Relaxed structures from a DFT study of the reaction H* + Br* → HBr(g) (recombinative desorption) at neighbouring atoms of two dimers in one row (Si-H and Ge-Br) on otherwise clean Si(001)-2×1

They can include metastable forms and reference structures, such as a clean host or a free molecule. Learned potentials proposed many of the starting structures, and made any amorphous part.

A slab (BrGeH33Si111), relaxed in r2SCAN+rVV10 with the first 64 atoms held:
146
Lattice="15.3748 0 0 0 15.3748 0 0 0 22.5" pbc="T T F"
H 1.922 0.789 6
H 5.766 0.789 6
H 9.609 0.789 6
H 13.453 0.789 6
H 1.922 3.055 6
H 5.766 3.055 6
H 9.609 3.055 6
H 13.453 3.055 6
H 1.922 4.633 6
H 5.766 4.633 6
H 9.609 4.633 6
H 13.453 4.633 6
H 1.922 6.899 6
H 5.766 6.899 6
H 9.609 6.899 6
H 13.453 6.899 6
H 1.922 8.476 6
H 5.766 8.476 6
H 9.609 8.476 6
H 13.453 8.476 6
H 1.922 10.742 6
H 5.766 10.742 6
H 9.609 10.742 6
H 13.453 10.742 6
H 1.922 12.32 6
H 5.766 12.32 6
H 9.609 12.32 6
H 13.453 12.32 6
H 1.922 14.586 6
H 5.766 14.586 6
H 9.609 14.586 6
H 13.453 14.586 6
Si 1.922 1.922 6.968
Si 5.766 1.922 6.968
Si 9.609 1.922 6.968
Si 13.453 1.922 6.968
Si 1.922 5.766 6.968
Si 5.766 5.766 6.968
Si 9.609 5.766 6.968
Si 13.453 5.766 6.968
Si 1.922 9.609 6.968
Si 5.766 9.609 6.968
Si 9.609 9.609 6.968
Si 13.453 9.609 6.968
Si 1.922 13.453 6.968
Si 5.766 13.453 6.968
Si 9.609 13.453 6.968
Si 13.453 13.453 6.968
Si 0 1.922 8.327
Si 3.844 1.922 8.327
Si 7.687 1.922 8.327
Si 11.531 1.922 8.327
Si 0 5.766 8.327
Si 3.844 5.766 8.327
Si 7.687 5.766 8.327
Si 11.531 5.766 8.327
Si 0 9.609 8.327
Si 3.844 9.609 8.327
Si 7.687 9.609 8.327
Si 11.531 9.609 8.327
Si 0 13.453 8.327
Si 3.844 13.453 8.327
Si 7.687 13.453 8.327
Si 11.531 13.453 8.327
Si 3.901 0.003 9.677
Si 7.673 0.002 9.688
Si 11.587 0.001 9.69
Si 15.351 0.001 9.692
Si 3.862 3.843 9.682
Si 7.624 3.846 9.681
Si 11.547 3.843 9.683
Si 15.321 3.841 9.673
Si 3.897 7.686 9.675
Si 7.657 7.689 9.679
Si 11.58 7.69 9.687
Si 15.353 7.69 9.684
Si 3.866 11.533 9.683
Si 7.652 11.52 9.701
Si 11.562 11.526 9.688
Si 15.323 11.534 9.676
Si 1.95 0 10.942
Si 1.894 3.842 10.939
Si 9.58 3.829 10.942
Si 1.946 7.69 10.94
Si 9.618 7.687 10.945
Si 1.898 11.536 10.941
Si 9.618 11.498 10.978
Si 9.635 15.358 10.96
Si 5.786 0.009 11.129
Si 5.736 3.846 11.14
Si 13.436 3.831 11.12
Si 5.777 7.687 11.13
Si 13.471 7.702 11.139
Si 5.745 11.537 11.134
Si 13.447 11.55 11.133
Si 13.472 15.371 11.154
Si 9.547 5.762 12.248
Si 1.924 1.923 12.268
Si 9.598 1.915 12.288
Si 1.922 5.766 12.262
Si 1.923 9.612 12.264
Si 9.602 9.56 12.332
Si 9.653 13.433 12.275
Si 1.922 13.456 12.273
Si 5.762 1.924 12.549
Si 5.755 5.768 12.543
Si 13.497 5.757 12.505
Si 5.738 9.614 12.53
Si 13.475 9.631 12.538
Si 5.751 13.466 12.531
Si 13.456 1.93 12.553
Si 13.431 13.454 12.571
Si 11.46 5.775 13.715
Si 7.791 13.448 13.739
Si 3.738 1.818 13.806
Si 11.427 1.841 13.815
Si 0.11 2.032 13.805
Si 7.778 2.051 13.82
Si 0.117 5.654 13.805
Si 7.779 5.701 13.791
Si 3.732 5.878 13.797
Si 3.73 9.509 13.801
Si 7.748 9.616 13.775
Si 0.115 9.733 13.803
Si 11.491 9.806 13.845
Si 0.1 13.348 13.801
Si 11.401 13.444 13.826
Si 3.739 13.568 13.807
Si 8.708 0.049 14.543
Si 2.858 3.847 14.541
Si 10.45 3.835 14.541
Si 0.985 7.695 14.53
Si 2.859 11.541 14.544
Si 0.991 15.373 14.537
Si 10.665 7.778 14.552
Si 8.316 7.676 14.952
Ge 8.531 11.537 15
Si 10.923 15.354 15.183
Si 3.215 0.005 15.267
Si 0.633 3.842 15.268
Si 8.237 3.883 15.261
Si 3.207 7.692 15.255
Si 0.633 11.542 15.267
Si 10.994 11.607 15.289
H 8.009 7.667 16.409
Br 7.368 11.554 17.05

A slab (BrGeH33Si111), relaxed in r2SCAN+rVV10 with the first 64 atoms held:
146
Lattice="15.3748 0 0 0 15.3748 0 0 0 22.5" pbc="T T F"
H 1.922 0.789 6
H 5.766 0.789 6
H 9.609 0.789 6
H 13.453 0.789 6
H 1.922 3.055 6
H 5.766 3.055 6
H 9.609 3.055 6
H 13.453 3.055 6
H 1.922 4.633 6
H 5.766 4.633 6
H 9.609 4.633 6
H 13.453 4.633 6
H 1.922 6.899 6
H 5.766 6.899 6
H 9.609 6.899 6
H 13.453 6.899 6
H 1.922 8.476 6
H 5.766 8.476 6
H 9.609 8.476 6
H 13.453 8.476 6
H 1.922 10.742 6
H 5.766 10.742 6
H 9.609 10.742 6
H 13.453 10.742 6
H 1.922 12.32 6
H 5.766 12.32 6
H 9.609 12.32 6
H 13.453 12.32 6
H 1.922 14.586 6
H 5.766 14.586 6
H 9.609 14.586 6
H 13.453 14.586 6
Si 1.922 1.922 6.968
Si 5.766 1.922 6.968
Si 9.609 1.922 6.968
Si 13.453 1.922 6.968
Si 1.922 5.766 6.968
Si 5.766 5.766 6.968
Si 9.609 5.766 6.968
Si 13.453 5.766 6.968
Si 1.922 9.609 6.968
Si 5.766 9.609 6.968
Si 9.609 9.609 6.968
Si 13.453 9.609 6.968
Si 1.922 13.453 6.968
Si 5.766 13.453 6.968
Si 9.609 13.453 6.968
Si 13.453 13.453 6.968
Si 0 1.922 8.327
Si 3.844 1.922 8.327
Si 7.687 1.922 8.327
Si 11.531 1.922 8.327
Si 0 5.766 8.327
Si 3.844 5.766 8.327
Si 7.687 5.766 8.327
Si 11.531 5.766 8.327
Si 0 9.609 8.327
Si 3.844 9.609 8.327
Si 7.687 9.609 8.327
Si 11.531 9.609 8.327
Si 0 13.453 8.327
Si 3.844 13.453 8.327
Si 7.687 13.453 8.327
Si 11.531 13.453 8.327
Si 3.861 0 9.687
Si 7.629 -0.001 9.689
Si 11.544 0.002 9.688
Si 15.311 0.001 9.682
Si 3.899 3.841 9.674
Si 7.666 3.846 9.684
Si 11.589 3.846 9.684
Si 15.357 3.842 9.68
Si 3.859 7.687 9.68
Si 7.629 7.69 9.683
Si 11.556 7.688 9.68
Si 15.316 7.688 9.678
Si 3.907 11.533 9.678
Si 7.677 11.525 9.698
Si 11.589 11.527 9.69
Si 15.363 11.533 9.684
Si 1.949 3.841 10.937
Si 9.632 3.842 10.948
Si 1.893 7.69 10.939
Si 9.592 7.703 10.936
Si 1.956 11.535 10.941
Si 1.89 15.372 10.94
Si 9.646 11.523 10.977
Si 9.583 15.365 10.956
Si 13.424 0.001 11.139
Si 5.781 3.831 11.127
Si 13.482 3.836 11.133
Si 5.735 7.692 11.133
Si 13.432 7.692 11.133
Si 5.786 11.542 11.137
Si 13.486 11.543 11.135
Si 5.737 15.368 11.145
Si 1.918 1.921 12.264
Si 9.605 1.924 12.277
Si 1.919 5.765 12.259
Si 9.611 5.785 12.251
Si 1.923 9.612 12.266
Si 9.603 9.581 12.31
Si 1.922 13.454 12.276
Si 9.594 13.453 12.293
Si 5.757 1.92 12.549
Si 5.727 5.755 12.515
Si 13.473 5.762 12.526
Si 5.738 9.617 12.534
Si 13.471 9.618 12.533
Si 13.45 1.921 12.55
Si 5.771 13.454 12.564
Si 13.444 13.46 12.551
Si 7.755 5.78 13.741
Si 0.104 1.813 13.801
Si 7.778 1.795 13.814
Si 3.729 2.027 13.8
Si 11.421 2.021 13.804
Si 3.723 5.654 13.801
Si 11.447 5.659 13.766
Si 0.111 5.871 13.797
Si 0.111 9.508 13.796
Si 7.759 9.61 13.764
Si 3.73 9.727 13.81
Si 11.476 9.775 13.822
Si 3.74 13.343 13.811
Si 11.424 13.343 13.814
Si 7.805 13.536 13.796
Si 0.099 13.563 13.802
Si 0.992 3.84 14.533
Si 8.694 3.801 14.532
Si 2.85 7.692 14.531
Si 10.73 7.723 14.534
Si 0.99 11.538 14.537
Si 2.849 15.37 14.539
Si 10.522 15.365 14.529
Si 8.384 7.689 14.956
Ge 8.472 11.551 14.984
Si 10.917 3.856 15.245
Si 8.305 15.354 15.239
Si 0.625 0 15.261
Si 3.214 3.84 15.264
Si 0.625 7.689 15.254
Si 3.21 11.536 15.275
Si 10.95 11.554 15.319
H 8.041 7.651 16.404
Br 7.362 11.481 17.062

A slab (BrGeH33Si111), relaxed in r2SCAN+rVV10 with the first 64 atoms held:
146
Lattice="15.3748 0 0 0 15.3748 0 0 0 25" pbc="T T F"
H 1.922 0.789 6
H 5.766 0.789 6
H 9.609 0.789 6
H 13.453 0.789 6
H 1.922 3.055 6
H 5.766 3.055 6
H 9.609 3.055 6
H 13.453 3.055 6
H 1.922 4.633 6
H 5.766 4.633 6
H 9.609 4.633 6
H 13.453 4.633 6
H 1.922 6.899 6
H 5.766 6.899 6
H 9.609 6.899 6
H 13.453 6.899 6
H 1.922 8.476 6
H 5.766 8.476 6
H 9.609 8.476 6
H 13.453 8.476 6
H 1.922 10.742 6
H 5.766 10.742 6
H 9.609 10.742 6
H 13.453 10.742 6
H 1.922 12.32 6
H 5.766 12.32 6
H 9.609 12.32 6
H 13.453 12.32 6
H 1.922 14.586 6
H 5.766 14.586 6
H 9.609 14.586 6
H 13.453 14.586 6
Si 1.922 1.922 6.968
Si 5.766 1.922 6.968
Si 9.609 1.922 6.968
Si 13.453 1.922 6.968
Si 1.922 5.766 6.968
Si 5.766 5.766 6.968
Si 9.609 5.766 6.968
Si 13.453 5.766 6.968
Si 1.922 9.609 6.968
Si 5.766 9.609 6.968
Si 9.609 9.609 6.968
Si 13.453 9.609 6.968
Si 1.922 13.453 6.968
Si 5.766 13.453 6.968
Si 9.609 13.453 6.968
Si 13.453 13.453 6.968
Si 0 1.922 8.327
Si 3.844 1.922 8.327
Si 7.687 1.922 8.327
Si 11.531 1.922 8.327
Si 0 5.766 8.327
Si 3.844 5.766 8.327
Si 7.687 5.766 8.327
Si 11.531 5.766 8.327
Si 0 9.609 8.327
Si 3.844 9.609 8.327
Si 7.687 9.609 8.327
Si 11.531 9.609 8.327
Si 0 13.453 8.327
Si 3.844 13.453 8.327
Si 7.687 13.453 8.327
Si 11.531 13.453 8.327
Si 3.861 0 9.688
Si 7.628 -0.001 9.688
Si 11.544 0.002 9.687
Si 15.311 0.001 9.681
Si 3.899 3.841 9.675
Si 7.666 3.846 9.683
Si 11.589 3.845 9.684
Si 15.358 3.842 9.68
Si 3.859 7.687 9.681
Si 7.629 7.69 9.683
Si 11.555 7.687 9.68
Si 15.316 7.688 9.678
Si 3.907 11.533 9.679
Si 7.678 11.525 9.698
Si 11.589 11.527 9.691
Si 15.363 11.533 9.684
Si 1.949 3.841 10.938
Si 9.632 3.841 10.946
Si 1.893 7.69 10.939
Si 9.591 7.702 10.937
Si 1.957 11.535 10.942
Si 1.889 15.372 10.941
Si 9.646 11.522 10.978
Si 9.581 15.363 10.954
Si 13.425 0 11.137
Si 5.781 3.83 11.128
Si 13.483 3.837 11.132
Si 5.736 7.692 11.134
Si 13.432 7.692 11.133
Si 5.787 11.543 11.138
Si 13.486 11.542 11.135
Si 5.737 15.369 11.146
Si 1.915 1.921 12.265
Si 9.605 1.923 12.277
Si 1.917 5.765 12.261
Si 9.612 5.783 12.251
Si 1.924 9.611 12.266
Si 9.604 9.58 12.311
Si 1.922 13.454 12.276
Si 9.595 13.452 12.293
Si 13.451 1.921 12.548
Si 5.729 5.755 12.518
Si 13.473 5.762 12.525
Si 5.74 9.617 12.535
Si 13.471 9.618 12.532
Si 13.445 13.46 12.549
Si 5.759 1.92 12.552
Si 5.773 13.454 12.565
Si 7.758 5.78 13.745
Si 0.101 1.814 13.804
Si 7.781 1.795 13.816
Si 3.728 2.027 13.8
Si 11.424 2.021 13.8
Si 3.723 5.655 13.801
Si 11.448 5.66 13.766
Si 0.109 5.872 13.8
Si 0.11 9.507 13.796
Si 7.761 9.611 13.766
Si 3.731 9.726 13.81
Si 11.477 9.775 13.822
Si 3.74 13.345 13.811
Si 11.426 13.344 13.812
Si 7.808 13.537 13.798
Si 0.097 13.562 13.802
Si 0.989 3.841 14.536
Si 8.701 3.801 14.531
Si 2.849 7.692 14.531
Si 10.733 7.723 14.539
Si 0.989 11.537 14.535
Si 2.849 15.371 14.541
Si 10.53 15.365 14.53
Si 8.387 7.69 14.959
Ge 8.478 11.552 14.985
Si 10.923 3.854 15.242
Si 8.312 15.354 15.241
Si 0.623 0 15.26
Si 3.212 3.841 15.264
Si 0.625 7.69 15.256
Si 3.208 11.536 15.271
Si 10.955 11.555 15.317
H 8.041 7.653 16.406
Br 7.372 11.481 17.064

A slab (GeH32Si111), relaxed in r2SCAN+rVV10 with the first 64 atoms held:
144
Lattice="15.3748 0 0 0 15.3748 0 0 0 25" pbc="T T F"
H 1.922 0.789 6
H 5.766 0.789 6
H 9.609 0.789 6
H 13.453 0.789 6
H 1.922 3.055 6
H 5.766 3.055 6
H 9.609 3.055 6
H 13.453 3.055 6
H 1.922 4.633 6
H 5.766 4.633 6
H 9.609 4.633 6
H 13.453 4.633 6
H 1.922 6.899 6
H 5.766 6.899 6
H 9.609 6.899 6
H 13.453 6.899 6
H 1.922 8.476 6
H 5.766 8.476 6
H 9.609 8.476 6
H 13.453 8.476 6
H 1.922 10.742 6
H 5.766 10.742 6
H 9.609 10.742 6
H 13.453 10.742 6
H 1.922 12.32 6
H 5.766 12.32 6
H 9.609 12.32 6
H 13.453 12.32 6
H 1.922 14.586 6
H 5.766 14.586 6
H 9.609 14.586 6
H 13.453 14.586 6
Si 1.922 1.922 6.968
Si 5.766 1.922 6.968
Si 9.609 1.922 6.968
Si 13.453 1.922 6.968
Si 1.922 5.766 6.968
Si 5.766 5.766 6.968
Si 9.609 5.766 6.968
Si 13.453 5.766 6.968
Si 1.922 9.609 6.968
Si 5.766 9.609 6.968
Si 9.609 9.609 6.968
Si 13.453 9.609 6.968
Si 1.922 13.453 6.968
Si 5.766 13.453 6.968
Si 9.609 13.453 6.968
Si 13.453 13.453 6.968
Si 0 1.922 8.327
Si 3.844 1.922 8.327
Si 7.687 1.922 8.327
Si 11.531 1.922 8.327
Si 0 5.766 8.327
Si 3.844 5.766 8.327
Si 7.687 5.766 8.327
Si 11.531 5.766 8.327
Si 0 9.609 8.327
Si 3.844 9.609 8.327
Si 7.687 9.609 8.327
Si 11.531 9.609 8.327
Si 0 13.453 8.327
Si 3.844 13.453 8.327
Si 7.687 13.453 8.327
Si 11.531 13.453 8.327
Si 3.88 0.001 9.692
Si 11.573 -0.001 9.677
Si 15.331 0.001 9.673
Si 3.887 3.844 9.674
Si 7.642 3.844 9.673
Si 11.567 3.843 9.692
Si 15.339 3.844 9.693
Si 3.879 7.686 9.692
Si 7.653 7.689 9.697
Si 11.572 7.689 9.677
Si 15.331 7.687 9.673
Si 3.889 11.531 9.674
Si 7.642 11.531 9.673
Si 11.568 11.531 9.693
Si 15.34 11.531 9.691
Si 7.654 15.373 9.697
Si 1.905 0.001 10.939
Si 1.939 3.844 10.941
Si 9.591 3.844 10.937
Si 1.905 7.687 10.939
Si 1.94 11.531 10.94
Si 9.592 11.53 10.937
Si 9.626 7.695 10.953
Si 9.627 15.366 10.953
Si 13.454 0.002 11.124
Si 5.764 3.844 11.125
Si 13.454 7.686 11.124
Si 5.765 11.531 11.127
Si 5.764 0.002 11.155
Si 13.453 3.844 11.157
Si 5.764 7.686 11.155
Si 13.456 11.531 11.154
Si 1.921 1.922 12.268
Si 9.607 1.923 12.268
Si 1.921 5.766 12.267
Si 9.606 5.763 12.269
Si 1.922 9.609 12.266
Si 9.602 9.623 12.281
Si 9.603 13.438 12.282
Si 1.923 13.454 12.266
Si 5.765 1.936 12.549
Si 13.454 1.909 12.549
Si 5.766 5.751 12.549
Si 13.453 5.779 12.549
Si 5.765 9.619 12.546
Si 13.459 9.596 12.543
Si 5.766 13.443 12.546
Si 13.459 13.467 12.543
Si 0.106 1.807 13.803
Si 11.425 1.813 13.8
Si 3.738 2.036 13.803
Si 7.791 2.039 13.803
Si 7.791 5.647 13.805
Si 3.738 5.654 13.801
Si 0.106 5.877 13.801
Si 11.424 5.879 13.801
Si 0.108 9.494 13.802
Si 11.437 9.512 13.798
Si 3.739 9.721 13.799
Si 7.781 9.719 13.81
Si 3.739 13.343 13.798
Si 7.782 13.34 13.811
Si 0.108 13.566 13.8
Si 11.438 13.556 13.802
Si 2.864 0.002 14.534
Si 0.979 3.842 14.533
Si 10.55 3.846 14.539
Si 2.863 7.688 14.533
Si 8.659 7.687 14.519
Si 0.981 11.53 14.532
Si 8.661 15.373 14.517
Si 10.576 11.534 14.562
Si 10.88 7.696 15.244
Si 10.881 15.372 15.246
Si 3.202 3.845 15.261
Si 8.325 3.842 15.269
Si 0.64 7.685 15.263
Si 3.204 11.533 15.256
Si 0.64 15.373 15.264
Ge 8.279 11.529 15.414

A slab (GeH32Si111), relaxed in r2SCAN+rVV10 with the first 64 atoms held:
144
Lattice="15.3748 0 0 0 15.3748 0 0 0 25" pbc="T T F"
H 1.922 0.789 6
H 5.766 0.789 6
H 9.609 0.789 6
H 13.453 0.789 6
H 1.922 3.055 6
H 5.766 3.055 6
H 9.609 3.055 6
H 13.453 3.055 6
H 1.922 4.633 6
H 5.766 4.633 6
H 9.609 4.633 6
H 13.453 4.633 6
H 1.922 6.899 6
H 5.766 6.899 6
H 9.609 6.899 6
H 13.453 6.899 6
H 1.922 8.476 6
H 5.766 8.476 6
H 9.609 8.476 6
H 13.453 8.476 6
H 1.922 10.742 6
H 5.766 10.742 6
H 9.609 10.742 6
H 13.453 10.742 6
H 1.922 12.32 6
H 5.766 12.32 6
H 9.609 12.32 6
H 13.453 12.32 6
H 1.922 14.586 6
H 5.766 14.586 6
H 9.609 14.586 6
H 13.453 14.586 6
Si 1.922 1.922 6.968
Si 5.766 1.922 6.968
Si 9.609 1.922 6.968
Si 13.453 1.922 6.968
Si 1.922 5.766 6.968
Si 5.766 5.766 6.968
Si 9.609 5.766 6.968
Si 13.453 5.766 6.968
Si 1.922 9.609 6.968
Si 5.766 9.609 6.968
Si 9.609 9.609 6.968
Si 13.453 9.609 6.968
Si 1.922 13.453 6.968
Si 5.766 13.453 6.968
Si 9.609 13.453 6.968
Si 13.453 13.453 6.968
Si 0 1.922 8.327
Si 3.844 1.922 8.327
Si 7.687 1.922 8.327
Si 11.531 1.922 8.327
Si 0 5.766 8.327
Si 3.844 5.766 8.327
Si 7.687 5.766 8.327
Si 11.531 5.766 8.327
Si 0 9.609 8.327
Si 3.844 9.609 8.327
Si 7.687 9.609 8.327
Si 11.531 9.609 8.327
Si 0 13.453 8.327
Si 3.844 13.453 8.327
Si 7.687 13.453 8.327
Si 11.531 13.453 8.327
Si 3.871 0 9.689
Si 11.548 0.002 9.684
Si 15.32 0.002 9.676
Si 3.898 3.841 9.676
Si 7.666 3.84 9.681
Si 11.588 3.845 9.685
Si 15.348 3.844 9.689
Si 3.869 7.688 9.687
Si 7.65 7.692 9.694
Si 11.564 7.688 9.681
Si 15.32 7.686 9.679
Si 3.9 11.532 9.679
Si 7.651 11.532 9.677
Si 11.574 11.528 9.688
Si 15.351 11.529 9.687
Si 7.632 15.373 9.688
Si 1.897 0 10.938
Si 1.947 3.843 10.938
Si 9.628 3.843 10.942
Si 1.897 7.686 10.94
Si 1.948 11.531 10.94
Si 9.607 11.53 10.94
Si 9.615 7.703 10.96
Si 9.588 15.373 10.955
Si 13.434 0.01 11.125
Si 5.784 3.833 11.126
Si 5.754 7.695 11.141
Si 13.441 7.679 11.138
Si 5.779 11.538 11.14
Si 13.466 11.522 11.14
Si 13.47 3.852 11.154
Si 5.747 15.366 11.154
Si 1.922 1.921 12.264
Si 9.608 1.925 12.286
Si 1.919 5.764 12.267
Si 9.668 5.767 12.261
Si 1.923 9.609 12.266
Si 9.602 9.629 12.301
Si 9.543 13.443 12.268
Si 1.925 13.454 12.266
Si 5.74 5.756 12.519
Si 5.768 9.616 12.549
Si 13.457 9.6 12.548
Si 13.48 13.459 12.517
Si 5.763 1.924 12.552
Si 13.454 1.919 12.551
Si 13.436 5.772 12.57
Si 5.786 13.446 12.57
Si 7.773 5.757 13.749
Si 11.449 13.442 13.748
Si 0.109 1.813 13.802
Si 7.783 1.814 13.82
Si 3.734 2.029 13.802
Si 11.433 2.028 13.818
Si 3.732 5.653 13.802
Si 11.404 5.764 13.828
Si 0.102 5.873 13.801
Si 0.108 9.494 13.802
Si 11.445 9.51 13.824
Si 3.739 9.722 13.8
Si 7.775 9.725 13.831
Si 3.743 13.345 13.799
Si 7.809 13.439 13.836
Si 0.112 13.564 13.801
Si 10.463 0.029 14.527
Si 0.989 3.845 14.536
Si 8.757 3.802 14.539
Si 2.861 7.689 14.532
Si 8.738 7.726 14.52
Si 0.983 11.528 14.532
Si 2.854 15.371 14.536
Si 10.478 11.491 14.565
Si 10.964 3.877 15.229
Si 10.941 7.654 15.214
Si 8.259 15.334 15.217
Si 0.629 0.001 15.264
Si 3.213 3.841 15.265
Si 0.639 7.683 15.26
Si 3.206 11.534 15.256
Ge 8.21 11.568 15.393

A slab (BrGeH35Si111), relaxed in r2SCAN+rVV10 with the first 64 atoms held:
148
Lattice="15.3748 0 0 0 15.3748 0 0 0 25" pbc="T T F"
H 1.922 0.789 6
H 5.766 0.789 6
H 9.609 0.789 6
H 13.453 0.789 6
H 1.922 3.055 6
H 5.766 3.055 6
H 9.609 3.055 6
H 13.453 3.055 6
H 1.922 4.633 6
H 5.766 4.633 6
H 9.609 4.633 6
H 13.453 4.633 6
H 1.922 6.899 6
H 5.766 6.899 6
H 9.609 6.899 6
H 13.453 6.899 6
H 1.922 8.476 6
H 5.766 8.476 6
H 9.609 8.476 6
H 13.453 8.476 6
H 1.922 10.742 6
H 5.766 10.742 6
H 9.609 10.742 6
H 13.453 10.742 6
H 1.922 12.32 6
H 5.766 12.32 6
H 9.609 12.32 6
H 13.453 12.32 6
H 1.922 14.586 6
H 5.766 14.586 6
H 9.609 14.586 6
H 13.453 14.586 6
Si 1.922 1.922 6.968
Si 5.766 1.922 6.968
Si 9.609 1.922 6.968
Si 13.453 1.922 6.968
Si 1.922 5.766 6.968
Si 5.766 5.766 6.968
Si 9.609 5.766 6.968
Si 13.453 5.766 6.968
Si 1.922 9.609 6.968
Si 5.766 9.609 6.968
Si 9.609 9.609 6.968
Si 13.453 9.609 6.968
Si 1.922 13.453 6.968
Si 5.766 13.453 6.968
Si 9.609 13.453 6.968
Si 13.453 13.453 6.968
Si 0 1.922 8.327
Si 3.844 1.922 8.327
Si 7.687 1.922 8.327
Si 11.531 1.922 8.327
Si 0 5.766 8.327
Si 3.844 5.766 8.327
Si 7.687 5.766 8.327
Si 11.531 5.766 8.327
Si 0 9.609 8.327
Si 3.844 9.609 8.327
Si 7.687 9.609 8.327
Si 11.531 9.609 8.327
Si 0 13.453 8.327
Si 3.844 13.453 8.327
Si 7.687 13.453 8.327
Si 11.531 13.453 8.327
Si 3.862 0.001 9.684
Si 11.546 0.002 9.686
Si 15.316 0.003 9.678
Si 3.902 3.842 9.678
Si 7.673 3.842 9.687
Si 11.588 3.844 9.688
Si 15.352 3.844 9.688
Si 3.861 7.686 9.682
Si 7.637 7.69 9.685
Si 11.558 7.687 9.68
Si 15.317 7.686 9.678
Si 3.902 11.532 9.68
Si 7.663 11.531 9.682
Si 11.582 11.529 9.687
Si 15.356 11.531 9.686
Si 7.631 15.373 9.688
Si 1.893 0.001 10.94
Si 1.95 3.844 10.939
Si 1.894 7.688 10.939
Si 9.598 7.695 10.942
Si 1.951 11.533 10.942
Si 9.622 11.519 10.947
Si 9.635 3.847 10.958
Si 9.586 15.369 10.958
Si 5.738 0 11.142
Si 13.43 0.011 11.131
Si 5.789 3.836 11.132
Si 13.475 3.847 11.149
Si 5.741 7.685 11.131
Si 13.436 7.68 11.134
Si 5.785 11.536 11.136
Si 13.474 11.529 11.139
Si 1.923 1.923 12.266
Si 9.608 1.92 12.289
Si 1.922 5.766 12.266
Si 9.642 5.778 12.264
Si 1.924 9.61 12.267
Si 9.615 9.606 12.273
Si 9.582 13.438 12.269
Si 1.926 13.456 12.27
Si 5.752 5.758 12.53
Si 5.75 9.607 12.532
Si 13.462 9.601 12.538
Si 13.47 13.465 12.529
Si 5.763 1.923 12.553
Si 13.452 1.922 12.557
Si 13.445 5.767 12.559
Si 5.763 13.457 12.551
Si 7.786 9.56 13.749
Si 0.109 1.817 13.804
Si 7.784 1.812 13.822
Si 3.735 2.029 13.805
Si 11.429 2.032 13.827
Si 3.736 5.656 13.802
Si 11.408 5.717 13.804
Si 7.791 5.794 13.753
Si 0.106 5.875 13.799
Si 0.108 9.498 13.798
Si 11.429 9.602 13.773
Si 3.737 9.72 13.804
Si 3.741 13.349 13.809
Si 11.436 13.427 13.759
Si 0.109 13.565 13.802
Si 7.796 13.554 13.788
Si 2.854 0 14.544
Si 0.994 3.848 14.535
Si 8.718 3.812 14.545
Si 2.858 7.688 14.536
Si 0.991 11.53 14.528
Si 10.486 0.033 14.551
Si 8.434 7.68 15.008
Si 10.839 7.673 14.996
Ge 8.386 11.542 14.951
Si 10.838 11.522 15.003
Si 10.931 3.872 15.242
Si 0.627 0.003 15.264
Si 3.217 3.844 15.265
Si 0.633 7.686 15.259
Si 3.212 11.533 15.263
Si 8.269 15.361 15.255
H 7.866 7.665 16.385
H 11.359 7.693 16.394
H 11.351 11.545 16.401
Br 7.538 11.478 17.133
